Relaxed crystal structures

V2OSe2 (I4/mmm), relaxed in r2SCAN+rVV10:
{"group": "I4/mmm", "cell": {"a": 3.907, "c": 11.866}, "sites": [["V", "4c", 0, 0.5, 0], ["O", "2a", 0, 0, 0], ["Se", "4e", 0, 0, 0.3563]]}

Na2MnSe2 (Ibam), relaxed in r2SCAN+rVV10:
{"group": "Ibam", "cell": {"a": 6.758, "b": 11.713, "c": 5.945}, "sites": [["Mn", "4a", 0, 0, 0.25], ["Se", "8j", 0.2216, 0.1154, 0], ["Na", "8j", 0.1524, 0.3591, 0]]}

Li2MnSe2 (R-3m), relaxed in r2SCAN+rVV10:
{"group": "R-3m", "cell": {"a": 4.299, "c": 37.682}, "sites": [["Mn", "6c", 0, 0, 0.2894], ["Se", "6c", 0, 0, 0.3694], ["Se", "6c", 0, 0, 0.2123], ["Li", "6c", 0, 0, 0.435], ["Li", "6c", 0, 0, 0.1436]]}

Li2MnSe2 (R-3m), relaxed in r2SCAN+rVV10:
{"group": "R-3m", "cell": {"a": 4.203, "c": 40.883}, "sites": [["Mn", "6c", 0, 0, 0.3108], ["Se", "6c", 0, 0, 0.3729], ["Se", "6c", 0, 0, 0.1239], ["Li", "6c", 0, 0, 0.4407], ["Li", "6c", 0, 0, 0.1871]]}

Li2MnSe2 (Ibam), relaxed in r2SCAN+rVV10:
{"group": "Ibam", "cell": {"a": 6.511, "b": 10.251, "c": 5.834}, "sites": [["Mn", "4a", 0, 0, 0.25], ["Se", "8j", 0.2422, 0.124, 0], ["Li", "8j", 0.1365, 0.3677, 0]]}

Li2MnSe2 (Ibam), relaxed in r2SCAN+rVV10:
{"group": "Ibam", "cell": {"a": 6.349, "b": 10.922, "c": 6.172}, "sites": [["Mn", "4a", 0, 0, 0.25], ["Se", "8j", 0.2098, 0.1349, 0], ["Li", "8g", 0, 0.2861, 0.25]]}

Na2FeSe2 (Ibam), relaxed in r2SCAN+rVV10:
{"group": "Ibam", "cell": {"a": 6.605, "b": 11.914, "c": 5.743}, "sites": [["Fe", "4a", 0, 0, 0.25], ["Se", "8j", 0.2179, 0.1151, 0], ["Na", "8j", 0.1613, 0.3575, 0]]}

Cr2OSe2 (I4/mmm), relaxed in r2SCAN+rVV10:
{"group": "I4/mmm", "cell": {"a": 3.911, "c": 11.613}, "sites": [["Cr", "4c", 0, 0.5, 0], ["O", "2a", 0, 0, 0], ["Se", "4e", 0, 0, 0.3566]]}
